Relaxed structures from a DFT study of the asymmetric 113° grain boundary (-1 0 2)/(0 2 -1) in MnP-type NiSi

They can include metastable forms and reference structures, such as a clean host or a free molecule. Learned potentials proposed many of the starting structures, and made any amorphous part.

A form of the boundary (154 Ni and 154 Si atoms), relaxed in r2SCAN:
308
Lattice="10.128 0 0.0044 0 11.6349 -0.0092 3.1946 0.4694 31.3062" pbc="T T T"
Ni 2.578 3.037 0.329
Ni 5.89 3.038 0.334
Ni 9.256 3.037 0.333
Si 2.545 5.245 0.835
Si 5.908 5.243 0.848
Ni 2.56 0.454 0.945
Ni 9.262 0.465 0.935
Si 9.265 5.244 0.866
Ni 5.899 0.484 0.966
Si 2.556 8.349 1.227
Si 9.268 8.364 1.178
Si 0.854 10.417 1.193
Si 4.242 10.411 1.184
Si 7.565 10.42 1.178
Si 5.9 8.367 1.259
Si 0.853 1.9 1.508
Ni 0.847 6.686 1.475
Ni 4.229 6.682 1.493
Ni 7.579 6.672 1.517
Si 4.221 1.904 1.64
Si 7.581 1.915 1.623
Ni 0.845 4.125 2.081
Ni 4.244 4.11 2.128
Ni 7.57 4.115 2.164
Ni 2.566 10.161 2.726
Ni 9.258 10.186 2.702
Ni 5.908 10.187 2.772
Si 2.612 0.716 3.314
Si 9.232 0.74 3.296
Si 5.885 0.777 3.327
Ni 9.259 7.622 3.295
Ni 2.563 7.62 3.376
Ni 5.909 7.593 3.387
Si 2.538 3.9 3.63
Si 0.874 5.945 3.597
Si 4.204 5.925 3.623
Si 5.889 3.859 3.737
Si 9.295 3.899 3.675
Si 7.585 5.929 3.695
Ni 0.838 2.242 3.762
Si 0.866 9.03 3.931
Ni 4.208 2.178 4.01
Ni 7.608 2.205 3.996
Si 4.241 9.093 4.031
Si 7.568 9.066 4.023
Ni 0.862 11.226 4.36
Ni 7.471 11.281 4.607
Ni 4.344 11.292 4.733
Ni 2.524 5.744 5.209
Ni 5.824 5.679 5.222
Ni 9.356 5.709 5.166
Si 9.348 7.97 5.507
Si 0.839 1.394 5.738
Ni 2.417 3.166 5.713
Si 5.9 7.918 5.713
Ni 9.394 3.193 5.838
Si 2.516 7.928 5.821
Ni 5.9 3.171 5.889
Si 9.292 10.96 5.963
Si 2.413 10.934 6.101
Si 7.654 1.513 6.217
Si 7.624 4.601 6.211
Si 4.095 1.722 6.284
Ni 0.8 9.328 6.326
Ni 4.229 9.336 6.317
Ni 7.657 9.232 6.401
Si 4.161 4.646 6.526
Si 6.1 11.033 6.492
Si 0.926 4.637 6.607
Ni 10.713 6.828 7.026
Ni 4.345 6.891 7.058
Ni 9.579 1.092 7.408
Si 8.264 7.056 7.417
Ni 4.106 11.471 7.469
Ni 1.987 1.249 7.577
Ni 5.991 1.492 7.785
Ni 6.516 5.679 7.904
Ni 9.132 4.954 7.985
Si 2.495 6.106 8.007
Si 10.798 10.84 8.021
Ni 2.704 3.665 8.132
Si 10.494 2.964 8.35
Si 5.454 3.621 8.37
Si 7.472 10.261 8.468
Ni 9.283 8.848 8.62
Si 3.9 9.098 8.555
Ni 6.777 8.114 8.888
Ni 1.649 8.211 8.917
Si 8.136 1.632 8.995
Si 3.611 1.498 9.054
Si 10.093 6.723 9.269
Si 4.996 6.76 9.285
Si 7.502 4.825 9.745
Ni 9.16 11.265 9.676
Ni 6.589 0.192 9.81
Ni 1.62 0.25 9.795
Ni 4.109 11.107 9.928
Si 2.558 4.827 10.05
Ni 9.187 3.389 10.238
Si 5.778 9.685 10.218
Ni 6.653 2.719 10.333
Ni 4.186 3.309 10.322
Si 10.842 9.775 10.256
Ni 1.642 2.732 10.379
Si 8.307 8.027 10.614
Si 3.171 8.038 10.651
Si 10.06 1.303 10.965
Si 5.003 1.245 11.076
Ni 1.512 6.542 11.103
Ni 6.647 6.525 11.083
Ni 4.13 5.923 11.243
Ni 9.138 5.893 11.208
Si 2.551 11.045 11.611
Si 7.644 11.074 11.584
Si 5.775 4.403 11.667
Si 10.8 4.39 11.665
Ni 4.204 9.596 12.015
Ni 9.266 9.621 11.99
Si 8.236 2.65 12.204
Ni 1.643 8.968 12.223
Ni 6.739 8.968 12.18
Si 3.187 2.625 12.277
Si 5.062 7.512 12.589
Si 10.08 7.497 12.587
Ni 1.549 1.147 12.717
Ni 6.641 1.141 12.742
Ni 4.1 0.506 13.047
Ni 9.164 0.549 12.997
Si 2.514 5.809 13.048
Si 7.581 5.812 13.045
Si 5.762 10.653 13.427
Si 10.803 10.685 13.418
Ni 4.18 4.339 13.492
Ni 9.239 4.335 13.465
Ni 1.643 3.699 13.685
Ni 6.72 3.695 13.676
Si 3.25 8.894 13.967
Si 8.313 8.902 13.959
Si 5.061 2.258 14.136
Si 10.125 2.258 14.138
Ni 1.558 7.447 14.37
Ni 6.63 7.45 14.363
Ni 4.093 6.797 14.559
Ni 9.152 6.799 14.562
Si 2.48 0.412 14.72
Si 7.558 0.405 14.724
Si 5.774 5.352 14.963
Si 10.827 5.353 14.963
Ni 4.171 10.593 15.232
Ni 9.238 10.593 15.228
Ni 1.641 9.935 15.369
Ni 6.71 9.935 15.389
Si 3.228 3.611 15.467
Si 8.293 3.615 15.462
Si 5.044 8.465 15.843
Si 10.109 8.468 15.838
Ni 6.627 2.145 15.916
Ni 11.695 2.144 15.936
Ni 4.099 1.487 16.077
Ni 9.166 1.487 16.073
Si 2.509 6.726 16.342
Si 7.562 6.728 16.342
Si 5.778 11.674 16.581
Si 10.856 11.668 16.585
Ni 4.184 5.281 16.743
Ni 9.244 5.282 16.746
Ni 6.707 4.629 16.942
Ni 11.778 4.632 16.935
Si 3.211 9.821 17.167
Si 8.275 9.822 17.169
Si 5.023 3.177 17.346
Si 10.086 3.186 17.338
Ni 6.616 8.384 17.63
Ni 11.693 8.38 17.62
Ni 4.097 7.745 17.84
Ni 9.156 7.741 17.813
Si 2.533 1.395 17.887
Si 7.574 1.427 17.878
Si 5.756 6.268 18.26
Si 10.822 6.271 18.257
Ni 4.173 11.531 18.308
Ni 9.236 11.574 18.258
Ni 6.696 10.938 18.563
Ni 11.787 10.932 18.588
Si 3.256 4.583 18.718
Si 8.274 4.568 18.716
Si 10.149 9.455 19.029
Ni 6.597 3.112 19.125
Ni 11.693 3.112 19.083
Si 5.1 9.43 19.102
Ni 4.07 2.459 19.316
Ni 9.133 2.484 19.291
Si 2.536 7.689 19.64
Si 7.561 7.677 19.638
Si 5.692 1.005 19.721
Si 10.785 1.035 19.694
Ni 4.199 6.186 20.097
Ni 9.206 6.157 20.062
Ni 11.824 5.537 20.203
Ni 6.689 5.554 20.222
Si 8.333 10.834 20.229
Si 3.276 10.776 20.34
Si 10.165 4.042 20.654
Si 5.029 4.053 20.691
Ni 11.695 9.348 20.926
Si 2.494 2.304 21.049
Ni 9.15 8.771 20.983
Ni 6.683 9.36 20.972
Si 7.558 2.394 21.087
Ni 4.15 8.691 21.067
Si 10.778 7.253 21.255
Ni 9.228 0.973 21.377
Ni 11.716 11.829 21.511
Ni 6.748 11.887 21.495
Ni 4.176 0.814 21.629
Si 5.834 7.255 21.56
Si 8.34 5.32 22.02
Si 3.243 5.356 22.036
Si 5.2 10.448 22.311
Si 9.725 10.581 22.251
Ni 11.688 3.868 22.388
Ni 6.559 3.966 22.417
Ni 4.054 3.232 22.685
Si 5.865 1.819 22.837
Si 9.436 2.981 22.75
Si 7.882 8.458 22.935
Si 2.842 9.115 22.955
Ni 10.633 8.414 23.173
Si 2.538 1.24 23.284
Si 10.842 5.973 23.298
Ni 4.205 7.126 23.32
Ni 6.82 6.401 23.401
Ni 7.345 10.588 23.52
Ni 11.35 10.83 23.728
Ni 9.23 0.608 23.837
Si 5.072 5.023 23.888
Ni 3.757 10.988 23.897
Ni 8.991 5.188 24.247
Ni 2.623 5.252 24.279
Si 12.41 7.443 24.698
Si 7.236 1.047 24.813
Si 9.175 7.434 24.779
Ni 5.679 2.848 24.905
Ni 9.107 2.744 24.988
Ni 12.536 2.751 24.979
Si 9.241 10.357 25.021
Si 5.712 7.478 25.094
Si 5.682 10.567 25.088
Si 10.923 1.146 25.204
Si 4.044 1.12 25.342
Ni 7.436 8.909 25.416
Si 10.821 4.152 25.484
Ni 3.942 8.886 25.467
Si 7.436 4.162 25.592
Ni 10.92 8.913 25.593
Si 12.497 10.685 25.567
Si 3.988 4.11 25.798
Ni 10.812 6.336 26.097
Ni 3.981 6.371 26.139
Ni 7.512 6.4 26.083
Ni 8.992 0.788 26.572
Ni 5.865 0.799 26.698
Ni 12.474 0.854 26.946
Si 5.768 3.013 27.282
Si 9.095 2.986 27.274
Ni 5.728 9.875 27.309
Ni 9.128 9.902 27.296
Si 12.47 3.049 27.374
Ni 12.498 9.837 27.543
Si 5.751 6.151 27.611
Si 4.041 8.181 27.63
Si 7.448 8.221 27.568
Si 12.462 6.134 27.708
Si 9.132 6.155 27.682
Si 10.798 8.18 27.675
Ni 7.428 4.487 27.918
Ni 10.773 4.459 27.929
Ni 4.077 4.458 28.01
Si 4.105 11.34 28.01
Si 7.451 11.302 27.978
Si 10.724 11.363 27.991
Ni 7.428 1.892 28.533
Ni 4.078 1.893 28.603
Ni 10.77 1.918 28.58
Ni 5.766 7.964 29.141
Ni 9.093 7.97 29.177
Ni 12.491 7.955 29.224
Si 5.756 10.164 29.683
Si 9.115 10.176 29.665
Ni 5.757 5.408 29.789
Ni 9.107 5.397 29.813
Ni 12.489 5.393 29.83
Si 12.483 10.18 29.797
Si 7.436 3.713 30.046
Si 5.771 1.66 30.128
Si 9.094 1.669 30.121
Si 12.482 1.663 30.112
Si 4.068 3.716 30.128
Si 10.78 3.73 30.078
Ni 7.438 11.595 30.339
Si 4.071 6.836 30.44
Ni 4.074 11.614 30.37
Ni 10.776 11.625 30.36
Si 7.428 6.836 30.457
Si 10.791 6.835 30.47
Ni 4.08 9.043 30.972
Ni 7.447 9.042 30.971
Ni 10.758 9.043 30.976

A form of the boundary (154 Ni and 154 Si atoms), relaxed in r2SCAN:
308
Lattice="10.128 0 0.0055 0 11.6349 -0.0094 3.1885 0.487 31.312" pbc="T T T"
Ni 2.576 3.037 0.321
Ni 5.891 3.039 0.331
Ni 9.256 3.036 0.334
Si 2.544 5.245 0.831
Ni 2.559 0.452 0.941
Ni 9.263 0.467 0.938
Si 5.909 5.243 0.852
Si 9.267 5.244 0.865
Ni 5.898 0.484 0.968
Si 2.555 8.351 1.23
Si 9.271 8.363 1.181
Si 0.856 10.416 1.192
Si 4.239 10.411 1.183
Si 7.566 10.422 1.183
Si 5.899 8.368 1.263
Si 0.855 1.9 1.506
Ni 0.849 6.69 1.473
Ni 4.228 6.683 1.489
Ni 7.581 6.672 1.519
Si 4.218 1.903 1.634
Si 7.581 1.914 1.623
Ni 0.849 4.126 2.076
Ni 4.238 4.108 2.119
Ni 7.574 4.113 2.158
Ni 2.564 10.159 2.731
Ni 9.265 10.186 2.704
Ni 5.9 10.188 2.772
Si 2.612 0.713 3.31
Si 9.231 0.736 3.304
Si 5.88 0.782 3.327
Ni 9.263 7.62 3.302
Ni 2.566 7.633 3.384
Ni 5.908 7.6 3.391
Si 2.537 3.907 3.628
Si 4.205 5.924 3.614
Si 0.889 5.952 3.591
Si 5.886 3.852 3.727
Si 9.3 3.897 3.667
Si 7.589 5.923 3.693
Ni 0.842 2.244 3.759
Si 0.86 9.028 3.949
Ni 4.199 2.182 4.008
Ni 7.608 2.205 4.001
Si 7.571 9.072 4.008
Si 4.243 9.101 4.056
Ni 0.868 11.226 4.369
Ni 7.445 11.283 4.626
Ni 4.347 11.301 4.743
Ni 5.826 5.667 5.197
Ni 9.378 5.703 5.152
Ni 2.533 5.761 5.202
Si 9.327 7.949 5.53
Si 0.843 1.398 5.737
Ni 2.389 3.187 5.716
Si 5.901 7.889 5.721
Ni 9.419 3.211 5.838
Si 2.51 7.945 5.848
Ni 5.897 3.172 5.891
Si 9.283 10.995 5.961
Si 2.414 10.927 6.125
Si 7.658 1.538 6.225
Si 7.634 4.604 6.17
Si 4.072 1.739 6.281
Ni 4.256 9.341 6.349
Ni 0.77 9.351 6.323
Ni 7.658 9.278 6.376
Si 4.14 4.611 6.502
Si 6.081 11.067 6.52
Si 0.918 4.685 6.627
Ni 4.321 6.812 7.005
Ni 10.717 6.868 7.032
Ni 9.573 1.129 7.403
Si 8.163 7.226 7.546
Ni 4.077 11.509 7.499
Ni 1.967 1.285 7.59
Ni 5.984 1.498 7.783
Ni 6.501 5.686 7.837
Ni 9.082 5.051 7.96
Si 2.492 6.132 8.034
Si 10.776 10.885 8.019
Ni 2.676 3.694 8.143
Ni 5.956 8.412 8.094
Si 10.458 3.012 8.344
Si 5.44 3.628 8.363
Si 7.465 10.177 8.491
Si 3.771 9.288 8.579
Ni 9.321 8.886 8.69
Si 8.129 1.632 8.998
Ni 1.686 8.194 8.958
Si 3.583 1.543 9.079
Si 5.058 6.716 9.29
Si 10.068 6.753 9.265
Si 7.476 4.883 9.722
Ni 9.144 11.27 9.695
Ni 6.582 0.174 9.783
Ni 1.614 0.28 9.808
Ni 4.111 11.169 9.963
Si 2.543 4.844 10.073
Si 5.73 9.629 10.133
Ni 9.16 3.414 10.236
Ni 6.65 2.753 10.307
Ni 4.192 3.352 10.335
Si 10.872 9.809 10.262
Ni 1.627 2.752 10.377
Si 8.31 8.041 10.643
Si 3.181 8.011 10.67
Si 10.046 1.326 10.963
Si 5.026 1.287 11.074
Ni 6.654 6.519 11.144
Ni 1.492 6.553 11.119
Ni 4.146 5.923 11.247
Ni 9.12 5.908 11.206
Si 2.545 11.057 11.621
Si 7.631 11.091 11.578
Si 5.792 4.405 11.697
Si 10.781 4.401 11.671
Ni 4.205 9.6 12.001
Ni 9.272 9.656 12.002
Ni 6.731 8.974 12.101
Si 8.227 2.664 12.206
Ni 1.648 8.976 12.223
Si 3.185 2.638 12.278
Si 5.063 7.521 12.589
Si 10.062 7.522 12.584
Ni 1.545 1.163 12.717
Ni 6.64 1.152 12.753
Ni 4.106 0.513 13.03
Ni 9.159 0.562 12.996
Si 2.514 5.812 13.048
Si 7.589 5.798 13.083
Si 5.77 10.646 13.408
Si 10.81 10.703 13.418
Ni 4.176 4.341 13.505
Ni 9.244 4.334 13.483
Ni 1.638 3.704 13.691
Ni 6.721 3.687 13.702
Si 8.294 8.917 13.945
Si 3.251 8.904 13.959
Si 5.053 2.255 14.147
Si 10.123 2.259 14.151
Ni 1.556 7.455 14.362
Ni 6.628 7.461 14.354
Ni 4.089 6.806 14.559
Ni 9.155 6.812 14.569
Si 2.488 0.428 14.718
Si 7.554 0.411 14.726
Si 5.77 5.357 14.974
Si 10.83 5.361 14.97
Ni 4.173 10.604 15.221
Ni 9.237 10.603 15.213
Ni 1.642 9.949 15.366
Ni 6.71 9.949 15.389
Si 3.221 3.612 15.477
Si 8.291 3.617 15.479
Si 5.026 8.504 15.83
Si 10.095 8.51 15.831
Ni 6.607 2.173 15.919
Ni 11.674 2.173 15.942
Ni 4.08 1.519 16.095
Ni 9.143 1.518 16.087
Si 2.487 6.76 16.338
Si 7.546 6.765 16.335
Si 5.763 11.71 16.582
Si 10.829 11.694 16.59
Ni 4.161 5.31 16.739
Ni 9.227 5.316 16.749
Ni 11.761 4.666 16.946
Ni 6.689 4.661 16.955
Si 3.194 9.863 17.157
Si 8.264 9.867 17.162
Si 10.065 3.218 17.349
Si 5.022 3.205 17.363
Ni 6.596 8.435 17.607
Ni 11.678 8.418 17.617
Ni 4.073 7.788 17.825
Ni 9.141 7.781 17.803
Si 2.507 1.419 17.89
Si 7.546 1.476 17.9
Si 5.728 6.324 18.225
Si 10.802 6.31 18.261
Ni 4.157 11.56 18.312
Ni 9.21 11.609 18.278
Ni 6.677 10.97 18.556
Ni 11.771 10.959 18.592
Si 3.255 4.599 18.724
Si 8.253 4.601 18.72
Si 10.131 9.483 19.03
Ni 11.669 3.146 19.085
Si 5.089 9.458 19.102
Ni 6.585 3.148 19.207
Ni 4.044 2.466 19.306
Ni 9.111 2.522 19.307
Si 2.535 7.72 19.637
Si 7.524 7.717 19.611
Si 5.686 1.03 19.73
Si 10.772 1.065 19.687
Ni 4.196 6.214 20.102
Ni 9.17 6.199 20.061
Ni 6.663 5.603 20.164
Ni 11.825 5.569 20.189
Si 8.291 10.835 20.235
Si 3.27 10.796 20.345
Si 10.136 4.11 20.638
Si 5.006 4.081 20.665
Ni 11.689 9.37 20.931
Si 2.445 2.313 21.046
Ni 9.125 8.77 20.973
Ni 6.666 9.369 21.001
Ni 4.157 8.708 21.073
Si 7.587 2.493 21.175
Si 10.774 7.278 21.236
Ni 9.206 0.953 21.345
Ni 11.702 11.842 21.5
Ni 6.734 11.948 21.525
Ni 4.173 0.852 21.613
Si 5.84 7.239 21.586
Si 3.248 5.368 22.043
Si 8.259 5.405 22.018
Si 9.734 10.579 22.229
Ni 11.631 3.928 22.35
Si 5.188 10.489 22.31
Ni 3.996 3.235 22.618
Si 9.545 2.833 22.729
Si 5.852 1.945 22.817
Si 7.877 8.494 22.945
Si 2.859 9.109 22.964
Ni 7.36 3.71 23.214
Ni 10.641 8.428 23.165
Si 2.541 1.237 23.289
Si 10.825 5.99 23.274
Ni 4.234 7.071 23.348
Ni 6.815 6.436 23.471
Ni 7.332 10.624 23.525
Ni 11.35 10.837 23.718
Ni 9.24 0.613 23.81
Si 5.154 4.895 23.762
Ni 3.744 10.993 23.905
Ni 2.6 5.254 24.276
Ni 8.995 5.31 24.303
Si 12.398 7.437 24.681
Si 7.235 1.055 24.788
Si 9.177 7.511 24.806
Ni 5.658 2.844 24.932
Ni 9.061 2.781 24.959
Ni 12.546 2.771 24.986
Si 9.245 10.382 25.027
Si 5.683 7.518 25.138
Si 5.659 10.584 25.083
Si 10.903 1.195 25.183
Si 4.034 1.127 25.347
Ni 7.42 8.95 25.417
Si 10.807 4.177 25.461
Ni 3.898 8.911 25.47
Si 7.416 4.233 25.587
Ni 10.928 8.935 25.593
Si 12.473 10.724 25.572
Si 3.99 4.173 25.779
Ni 10.784 6.361 26.106
Ni 7.491 6.455 26.111
Ni 3.938 6.419 26.156
Ni 8.969 0.82 26.565
Ni 5.871 0.839 26.682
Ni 12.448 0.896 26.939
Si 9.074 3.021 27.252
Si 5.745 3.05 27.3
Ni 5.708 9.917 27.308
Ni 9.118 9.94 27.301
Si 12.457 3.094 27.359
Ni 12.474 9.878 27.549
Si 5.727 6.199 27.615
Si 4.017 8.225 27.641
Si 7.43 8.27 27.582
Si 9.112 6.198 27.694
Si 12.428 6.17 27.717
Si 10.78 8.215 27.68
Ni 7.408 4.522 27.917
Ni 10.751 4.489 27.924
Ni 4.053 4.502 28.006
Si 7.437 11.34 27.981
Si 4.086 11.386 28.004
Si 10.704 11.409 27.998
Ni 7.417 1.934 28.536
Ni 4.052 1.935 28.604
Ni 10.752 1.963 28.577
Ni 5.743 8.008 29.15
Ni 9.078 8.014 29.189
Ni 12.468 7.996 29.232
Si 5.735 10.208 29.685
Si 9.098 10.219 29.674
Ni 9.088 5.439 29.819
Ni 12.467 5.432 29.835
Ni 5.735 5.45 29.789
Si 12.461 10.222 29.802
Si 7.418 3.754 30.045
Si 5.75 1.7 30.125
Si 9.078 1.711 30.125
Si 12.46 1.706 30.116
Si 4.046 3.759 30.127
Si 10.761 3.771 30.078
Ni 7.418 11.638 30.34
Si 4.05 6.878 30.443
Ni 4.053 11.655 30.37
Ni 10.757 11.67 30.367
Si 7.408 6.879 30.456
Si 10.772 6.877 30.477
Ni 4.061 9.086 30.974
Ni 7.426 9.083 30.977
Ni 10.74 9.085 30.987
